Relaxed structures from a DFT study of the reaction PH2C(CH3)3(g) → PHC(CH3)3* + H* (dissociative adsorption) at neighbouring atoms of two dimers in one row (bare Si and bare Si) on clean Si(001)-2×1

They can include metastable forms and reference structures, such as a clean host or a free molecule. Learned potentials proposed many of the starting structures, and made any amorphous part.

A slab (C4H43PSi112), relaxed in r2SCAN+rVV10 with the first 64 atoms held:
160
Lattice="15.3748 0 0 0 15.3748 0 0 0 27.5" pbc="T T F"
H 1.922 0.789 6
H 5.766 0.789 6
H 9.609 0.789 6
H 13.453 0.789 6
H 1.922 3.055 6
H 5.766 3.055 6
H 9.609 3.055 6
H 13.453 3.055 6
H 1.922 4.633 6
H 5.766 4.633 6
H 9.609 4.633 6
H 13.453 4.633 6
H 1.922 6.899 6
H 5.766 6.899 6
H 9.609 6.899 6
H 13.453 6.899 6
H 1.922 8.476 6
H 5.766 8.476 6
H 9.609 8.476 6
H 13.453 8.476 6
H 1.922 10.742 6
H 5.766 10.742 6
H 9.609 10.742 6
H 13.453 10.742 6
H 1.922 12.32 6
H 5.766 12.32 6
H 9.609 12.32 6
H 13.453 12.32 6
H 1.922 14.586 6
H 5.766 14.586 6
H 9.609 14.586 6
H 13.453 14.586 6
Si 1.922 1.922 6.968
Si 5.766 1.922 6.968
Si 9.609 1.922 6.968
Si 13.453 1.922 6.968
Si 1.922 5.766 6.968
Si 5.766 5.766 6.968
Si 9.609 5.766 6.968
Si 13.453 5.766 6.968
Si 1.922 9.609 6.968
Si 5.766 9.609 6.968
Si 9.609 9.609 6.968
Si 13.453 9.609 6.968
Si 1.922 13.453 6.968
Si 5.766 13.453 6.968
Si 9.609 13.453 6.968
Si 13.453 13.453 6.968
Si 0 1.922 8.327
Si 3.844 1.922 8.327
Si 7.687 1.922 8.327
Si 11.531 1.922 8.327
Si 0 5.766 8.327
Si 3.844 5.766 8.327
Si 7.687 5.766 8.327
Si 11.531 5.766 8.327
Si 0 9.609 8.327
Si 3.844 9.609 8.327
Si 7.687 9.609 8.327
Si 11.531 9.609 8.327
Si 0 13.453 8.327
Si 3.844 13.453 8.327
Si 7.687 13.453 8.327
Si 11.531 13.453 8.327
Si 3.864 0 9.687
Si 11.54 -0.001 9.69
Si 15.314 0.001 9.68
Si 3.9 3.842 9.675
Si 7.67 3.843 9.681
Si 11.59 3.846 9.684
Si 15.354 3.844 9.686
Si 3.864 7.687 9.683
Si 7.641 7.69 9.688
Si 11.558 7.687 9.68
Si 15.316 7.687 9.68
Si 3.904 11.533 9.679
Si 7.667 11.531 9.686
Si 11.58 11.53 9.688
Si 15.357 11.531 9.685
Si 7.629 15.372 9.688
Si 1.95 3.843 10.939
Si 9.634 3.851 10.943
Si 1.895 7.687 10.939
Si 9.604 7.697 10.948
Si 1.952 11.533 10.94
Si 1.892 15.373 10.941
Si 9.627 11.526 10.958
Si 9.579 15.363 10.964
Si 13.426 0.007 11.134
Si 5.785 3.836 11.123
Si 13.478 3.847 11.143
Si 5.744 7.69 11.133
Si 13.434 7.681 11.137
Si 5.785 11.54 11.137
Si 13.475 11.529 11.136
Si 5.74 15.37 11.147
Si 1.922 1.921 12.266
Si 9.612 1.929 12.268
Si 1.922 5.764 12.266
Si 9.643 5.776 12.26
Si 1.926 9.61 12.265
Si 9.616 9.607 12.282
Si 9.565 13.436 12.293
Si 1.924 13.452 12.271
Si 5.76 1.925 12.544
Si 13.454 1.924 12.55
Si 5.75 5.755 12.521
Si 5.761 9.614 12.535
Si 13.466 9.606 12.539
Si 13.468 13.457 12.532
Si 13.449 5.765 12.555
Si 5.77 13.454 12.564
Si 7.785 5.805 13.739
Si 0.108 1.815 13.802
Si 7.788 1.834 13.794
Si 3.736 2.027 13.802
Si 11.428 2.041 13.802
Si 3.739 5.652 13.799
Si 11.417 5.697 13.8
Si 0.106 5.871 13.8
Si 0.111 9.495 13.798
Si 7.796 9.617 13.755
Si 11.443 9.611 13.787
Si 3.742 9.716 13.798
Si 3.74 13.343 13.808
Si 11.439 13.414 13.772
Si 7.791 13.506 13.832
Si 0.107 13.563 13.804
Si 10.513 0.033 14.525
Si 0.994 3.844 14.534
Si 8.72 3.828 14.533
Si 2.861 7.685 14.531
Si 0.982 11.528 14.532
Si 2.855 15.372 14.54
Si 10.809 7.666 14.916
Si 8.418 7.698 14.986
Si 8.325 11.532 15.033
Si 10.733 11.523 14.955
Si 8.304 0.012 15.204
Si 10.932 3.86 15.245
Si 0.629 0.002 15.264
Si 3.219 3.841 15.263
Si 0.638 7.684 15.258
Si 3.205 11.525 15.257
H 7.867 7.627 16.365
H 6.249 10.608 16.591
H 6.465 13.675 16.609
P 7.575 10.851 17.056
H 5.204 12.747 17.434
H 8.907 13.528 17.482
C 6.154 13.267 17.573
C 7.211 12.335 18.158
H 5.987 14.111 18.25
C 8.527 13.073 18.4
H 9.294 12.405 18.798
H 8.371 13.879 19.123
H 5.775 11.178 19.328
C 6.695 11.748 19.478
H 7.433 11.091 19.942
H 6.475 12.562 20.174

A slab (C4H43PSi112), relaxed in r2SCAN+rVV10 with the first 64 atoms held:
160
Lattice="15.3748 0 0 0 15.3748 0 0 0 27.5" pbc="T T F"
H 1.922 0.789 6
H 5.766 0.789 6
H 9.609 0.789 6
H 13.453 0.789 6
H 1.922 3.055 6
H 5.766 3.055 6
H 9.609 3.055 6
H 13.453 3.055 6
H 1.922 4.633 6
H 5.766 4.633 6
H 9.609 4.633 6
H 13.453 4.633 6
H 1.922 6.899 6
H 5.766 6.899 6
H 9.609 6.899 6
H 13.453 6.899 6
H 1.922 8.476 6
H 5.766 8.476 6
H 9.609 8.476 6
H 13.453 8.476 6
H 1.922 10.742 6
H 5.766 10.742 6
H 9.609 10.742 6
H 13.453 10.742 6
H 1.922 12.32 6
H 5.766 12.32 6
H 9.609 12.32 6
H 13.453 12.32 6
H 1.922 14.586 6
H 5.766 14.586 6
H 9.609 14.586 6
H 13.453 14.586 6
Si 1.922 1.922 6.968
Si 5.766 1.922 6.968
Si 9.609 1.922 6.968
Si 13.453 1.922 6.968
Si 1.922 5.766 6.968
Si 5.766 5.766 6.968
Si 9.609 5.766 6.968
Si 13.453 5.766 6.968
Si 1.922 9.609 6.968
Si 5.766 9.609 6.968
Si 9.609 9.609 6.968
Si 13.453 9.609 6.968
Si 1.922 13.453 6.968
Si 5.766 13.453 6.968
Si 9.609 13.453 6.968
Si 13.453 13.453 6.968
Si 0 1.922 8.327
Si 3.844 1.922 8.327
Si 7.687 1.922 8.327
Si 11.531 1.922 8.327
Si 0 5.766 8.327
Si 3.844 5.766 8.327
Si 7.687 5.766 8.327
Si 11.531 5.766 8.327
Si 0 9.609 8.327
Si 3.844 9.609 8.327
Si 7.687 9.609 8.327
Si 11.531 9.609 8.327
Si 0 13.453 8.327
Si 3.844 13.453 8.327
Si 7.687 13.453 8.327
Si 11.531 13.453 8.327
Si 3.864 0 9.689
Si 7.626 0 9.682
Si 11.547 0 9.683
Si 15.312 0 9.68
Si 3.906 3.842 9.681
Si 7.674 3.841 9.686
Si 11.585 3.844 9.689
Si 15.349 3.843 9.685
Si 3.861 7.687 9.686
Si 7.636 7.687 9.679
Si 11.558 7.687 9.679
Si 15.309 7.687 9.679
Si 3.906 11.533 9.68
Si 7.675 11.533 9.686
Si 11.585 11.531 9.689
Si 15.35 11.532 9.685
Si 1.891 0 10.941
Si 9.579 0 10.94
Si 1.949 3.841 10.933
Si 1.888 7.687 10.937
Si 9.592 7.687 10.934
Si 1.949 11.534 10.933
Si 9.632 3.844 10.961
Si 9.632 11.531 10.961
Si 5.743 0 11.148
Si 13.426 0 11.136
Si 5.795 3.834 11.136
Si 13.474 3.852 11.147
Si 5.748 7.687 11.132
Si 13.432 7.687 11.143
Si 5.795 11.54 11.136
Si 13.474 11.523 11.147
Si 1.924 1.924 12.265
Si 9.61 1.914 12.276
Si 1.915 5.761 12.259
Si 9.668 5.776 12.264
Si 1.915 9.614 12.259
Si 9.668 9.599 12.264
Si 1.924 13.451 12.266
Si 9.61 13.462 12.277
Si 13.456 1.921 12.542
Si 5.758 5.762 12.533
Si 5.757 9.611 12.534
Si 13.456 13.454 12.542
Si 5.775 1.921 12.562
Si 13.431 5.77 12.559
Si 13.432 9.604 12.559
Si 5.775 13.454 12.561
Si 0.106 1.815 13.798
Si 7.804 1.797 13.824
Si 3.739 2.029 13.803
Si 11.435 2.017 13.803
Si 3.73 5.652 13.786
Si 7.809 5.78 13.751
Si 11.412 5.808 13.822
Si 0.097 5.871 13.793
Si 0.097 9.501 13.794
Si 7.808 9.593 13.751
Si 11.412 9.566 13.822
Si 3.73 9.725 13.787
Si 3.739 13.348 13.804
Si 11.436 13.359 13.803
Si 0.106 13.557 13.798
Si 7.803 13.578 13.824
Si 2.843 0.001 14.532
Si 0.984 3.846 14.533
Si 8.744 3.8 14.535
Si 2.853 7.688 14.512
Si 0.984 11.526 14.534
Si 8.741 11.574 14.535
Si 10.549 0.001 14.551
Si 8.707 7.686 14.823
Si 10.95 3.888 15.175
Si 0.639 7.686 15.246
Si 11.059 7.687 15.24
Si 10.948 11.487 15.171
Si 0.621 -0.001 15.258
Si 8.326 0 15.294
Si 3.214 3.846 15.26
Si 3.214 11.531 15.261
H 5.64 6.401 16.006
H 5.636 8.961 16
P 8.067 7.687 17.019
C 5.642 6.425 17.098
C 5.64 8.943 17.093
H 4.6 6.407 17.429
H 4.598 8.961 17.426
H 6.118 9.858 17.449
H 6.121 5.512 17.46
C 6.323 7.686 17.632
H 8.685 6.597 17.663
H 8.682 8.778 17.662
C 6.344 7.689 19.161
H 5.313 7.688 19.527
H 6.842 6.804 19.562
H 6.838 8.578 19.558

A slab (C4H43PSi112), relaxed in r2SCAN+rVV10 with the first 64 atoms held:
160
Lattice="15.3748 0 0 0 15.3748 0 0 0 27.5" pbc="T T F"
H 1.922 0.789 6
H 5.766 0.789 6
H 9.609 0.789 6
H 13.453 0.789 6
H 1.922 3.055 6
H 5.766 3.055 6
H 9.609 3.055 6
H 13.453 3.055 6
H 1.922 4.633 6
H 5.766 4.633 6
H 9.609 4.633 6
H 13.453 4.633 6
H 1.922 6.899 6
H 5.766 6.899 6
H 9.609 6.899 6
H 13.453 6.899 6
H 1.922 8.476 6
H 5.766 8.476 6
H 9.609 8.476 6
H 13.453 8.476 6
H 1.922 10.742 6
H 5.766 10.742 6
H 9.609 10.742 6
H 13.453 10.742 6
H 1.922 12.32 6
H 5.766 12.32 6
H 9.609 12.32 6
H 13.453 12.32 6
H 1.922 14.586 6
H 5.766 14.586 6
H 9.609 14.586 6
H 13.453 14.586 6
Si 1.922 1.922 6.968
Si 5.766 1.922 6.968
Si 9.609 1.922 6.968
Si 13.453 1.922 6.968
Si 1.922 5.766 6.968
Si 5.766 5.766 6.968
Si 9.609 5.766 6.968
Si 13.453 5.766 6.968
Si 1.922 9.609 6.968
Si 5.766 9.609 6.968
Si 9.609 9.609 6.968
Si 13.453 9.609 6.968
Si 1.922 13.453 6.968
Si 5.766 13.453 6.968
Si 9.609 13.453 6.968
Si 13.453 13.453 6.968
Si 0 1.922 8.327
Si 3.844 1.922 8.327
Si 7.687 1.922 8.327
Si 11.531 1.922 8.327
Si 0 5.766 8.327
Si 3.844 5.766 8.327
Si 7.687 5.766 8.327
Si 11.531 5.766 8.327
Si 0 9.609 8.327
Si 3.844 9.609 8.327
Si 7.687 9.609 8.327
Si 11.531 9.609 8.327
Si 0 13.453 8.327
Si 3.844 13.453 8.327
Si 7.687 13.453 8.327
Si 11.531 13.453 8.327
Si 3.862 0 9.685
Si 7.63 0 9.685
Si 11.549 0.002 9.682
Si 15.308 -0.001 9.683
Si 3.907 3.843 9.68
Si 7.669 3.843 9.682
Si 11.595 3.843 9.679
Si 15.358 3.843 9.684
Si 3.861 7.688 9.687
Si 7.63 7.689 9.687
Si 11.544 7.688 9.686
Si 15.307 7.689 9.685
Si 3.909 11.53 9.68
Si 7.674 11.531 9.685
Si 11.595 11.53 9.68
Si 15.356 11.531 9.686
Si 1.89 0 10.939
Si 9.588 -0.001 10.944
Si 1.953 3.844 10.94
Si 9.639 3.841 10.932
Si 1.889 7.689 10.942
Si 1.954 11.531 10.936
Si 9.644 11.526 10.941
Si 9.583 7.695 10.955
Si 5.74 0 11.14
Si 5.792 3.843 11.138
Si 13.481 3.843 11.139
Si 5.739 7.688 11.143
Si 13.419 7.694 11.145
Si 5.793 11.529 11.138
Si 13.478 11.532 11.142
Si 13.421 15.371 11.144
Si 1.919 1.921 12.268
Si 9.612 1.926 12.264
Si 1.92 5.766 12.268
Si 9.616 5.758 12.258
Si 1.919 9.614 12.27
Si 9.604 9.614 12.282
Si 1.92 13.451 12.264
Si 9.622 13.452 12.255
Si 5.764 1.924 12.549
Si 13.446 1.921 12.548
Si 5.763 5.761 12.546
Si 13.448 5.765 12.544
Si 5.774 13.451 12.544
Si 5.769 9.61 12.553
Si 13.431 9.617 12.558
Si 13.434 13.45 12.555
Si 7.829 13.526 13.747
Si 0.099 1.811 13.8
Si 7.793 1.814 13.799
Si 3.736 2.035 13.804
Si 11.42 2.03 13.805
Si 3.736 5.66 13.804
Si 11.424 5.653 13.797
Si 7.797 5.849 13.785
Si 0.099 5.872 13.799
Si 0.095 9.504 13.8
Si 7.806 9.528 13.787
Si 3.74 9.721 13.803
Si 11.409 9.75 13.83
Si 11.409 13.322 13.821
Si 3.742 13.353 13.792
Si 0.097 13.56 13.796
Si 2.848 0.005 14.527
Si 0.977 3.842 14.536
Si 8.694 3.833 14.537
Si 2.85 7.692 14.533
Si 10.557 7.698 14.506
Si 0.974 11.532 14.541
Si 10.54 15.364 14.515
Si 8.511 11.527 14.831
Si 8.341 7.676 15.192
Si 8.315 15.354 15.21
Si 3.201 3.847 15.262
Si 10.916 3.845 15.271
Si 0.625 7.689 15.256
Si 3.208 11.542 15.256
Si 10.895 11.539 15.349
Si 0.626 15.371 15.259
H 6.028 12.35 16.427
H 6.47 9.089 16.817
P 7.33 11.913 16.76
H 5.109 10.088 17.379
H 7.866 13.068 17.363
H 8.823 9.525 17.717
C 6.07 9.652 17.663
C 7.053 10.721 18.146
H 5.897 8.943 18.476
C 8.397 10.107 18.537
H 9.122 10.866 18.837
H 5.507 11.991 19.026
C 6.446 11.512 19.309
H 8.243 9.431 19.382
H 7.131 12.274 19.684
H 6.232 10.818 20.127

A slab (C4H43PSi112), relaxed in r2SCAN+rVV10 with the first 64 atoms held:
160
Lattice="15.3748 0 0 0 15.3748 0 0 0 27.5" pbc="T T F"
H 1.922 0.789 6
H 5.766 0.789 6
H 9.609 0.789 6
H 13.453 0.789 6
H 1.922 3.055 6
H 5.766 3.055 6
H 9.609 3.055 6
H 13.453 3.055 6
H 1.922 4.633 6
H 5.766 4.633 6
H 9.609 4.633 6
H 13.453 4.633 6
H 1.922 6.899 6
H 5.766 6.899 6
H 9.609 6.899 6
H 13.453 6.899 6
H 1.922 8.476 6
H 5.766 8.476 6
H 9.609 8.476 6
H 13.453 8.476 6
H 1.922 10.742 6
H 5.766 10.742 6
H 9.609 10.742 6
H 13.453 10.742 6
H 1.922 12.32 6
H 5.766 12.32 6
H 9.609 12.32 6
H 13.453 12.32 6
H 1.922 14.586 6
H 5.766 14.586 6
H 9.609 14.586 6
H 13.453 14.586 6
Si 1.922 1.922 6.968
Si 5.766 1.922 6.968
Si 9.609 1.922 6.968
Si 13.453 1.922 6.968
Si 1.922 5.766 6.968
Si 5.766 5.766 6.968
Si 9.609 5.766 6.968
Si 13.453 5.766 6.968
Si 1.922 9.609 6.968
Si 5.766 9.609 6.968
Si 9.609 9.609 6.968
Si 13.453 9.609 6.968
Si 1.922 13.453 6.968
Si 5.766 13.453 6.968
Si 9.609 13.453 6.968
Si 13.453 13.453 6.968
Si 0 1.922 8.327
Si 3.844 1.922 8.327
Si 7.687 1.922 8.327
Si 11.531 1.922 8.327
Si 0 5.766 8.327
Si 3.844 5.766 8.327
Si 7.687 5.766 8.327
Si 11.531 5.766 8.327
Si 0 9.609 8.327
Si 3.844 9.609 8.327
Si 7.687 9.609 8.327
Si 11.531 9.609 8.327
Si 0 13.453 8.327
Si 3.844 13.453 8.327
Si 7.687 13.453 8.327
Si 11.531 13.453 8.327
Si 3.869 0.001 9.689
Si 7.63 0.001 9.683
Si 3.901 3.843 9.68
Si 7.658 3.844 9.682
Si 11.569 3.846 9.693
Si 15.345 3.846 9.69
Si 3.867 7.685 9.687
Si 7.645 7.683 9.686
Si 11.568 7.687 9.674
Si 15.317 7.689 9.681
Si 3.9 11.534 9.675
Si 7.676 11.534 9.685
Si 11.591 11.532 9.686
Si 15.346 11.53 9.693
Si 11.552 15.371 9.678
Si 15.319 15.372 9.677
Si 1.896 -0.001 10.941
Si 1.946 3.843 10.939
Si 1.896 7.687 10.941
Si 9.613 7.677 10.933
Si 1.949 11.53 10.937
Si 9.59 15.371 10.938
Si 9.609 3.853 10.96
Si 9.64 11.533 10.952
Si 5.781 3.837 11.139
Si 13.458 3.859 11.148
Si 5.751 7.677 11.137
Si 13.438 7.697 11.141
Si 5.787 11.544 11.123
Si 13.433 15.363 11.127
Si 5.746 0.009 11.151
Si 13.468 11.519 11.161
Si 9.689 9.599 12.238
Si 1.923 1.921 12.267
Si 9.55 1.916 12.256
Si 1.916 5.764 12.269
Si 9.605 5.774 12.29
Si 1.919 9.61 12.267
Si 1.923 13.45 12.267
Si 9.608 13.458 12.283
Si 13.473 1.913 12.518
Si 5.746 9.618 12.511
Si 5.767 13.453 12.549
Si 5.783 1.927 12.568
Si 5.766 5.758 12.551
Si 13.431 5.784 12.559
Si 13.42 9.598 12.582
Si 13.45 13.455 12.555
Si 11.44 1.918 13.745
Si 7.811 9.596 13.674
Si 0.106 1.807 13.801
Si 7.813 1.91 13.824
Si 3.742 2.03 13.8
Si 3.738 5.65 13.799
Si 7.8 5.694 13.792
Si 0.095 5.878 13.801
Si 11.414 5.926 13.838
Si 0.098 9.499 13.801
Si 11.387 9.558 13.845
Si 3.739 9.723 13.799
Si 3.739 13.347 13.803
Si 11.428 13.353 13.825
Si 0.107 13.557 13.804
Si 7.786 13.575 13.817
Si 2.849 0.003 14.531
Si 0.973 3.845 14.533
Si 10.485 3.903 14.506
Si 2.861 7.685 14.523
Si 0.987 11.525 14.539
Si 8.723 11.568 14.52
Si 10.454 15.341 14.543
Si 8.574 7.681 14.827
Si 8.247 0.038 15.249
Si 8.282 3.817 15.166
Si 10.927 11.482 15.186
Si 3.199 3.84 15.259
Si 0.644 7.689 15.256
Si 10.937 7.728 15.329
Si 3.218 11.533 15.267
Si 0.627 15.371 15.268
H 6.153 8.781 16.388
H 6.276 5.471 16.621
P 7.384 8.18 16.729
H 4.979 6.555 17.169
H 8.032 9.248 17.385
C 5.886 6.028 17.476
H 8.609 5.648 17.659
C 6.932 6.983 18.06
H 5.606 5.299 18.239
C 8.194 6.23 18.484
H 8.966 6.907 18.855
H 5.466 8.356 18.927
C 6.342 7.777 19.228
H 7.935 5.535 19.286
H 7.075 8.455 19.668
H 6.026 7.074 20.002
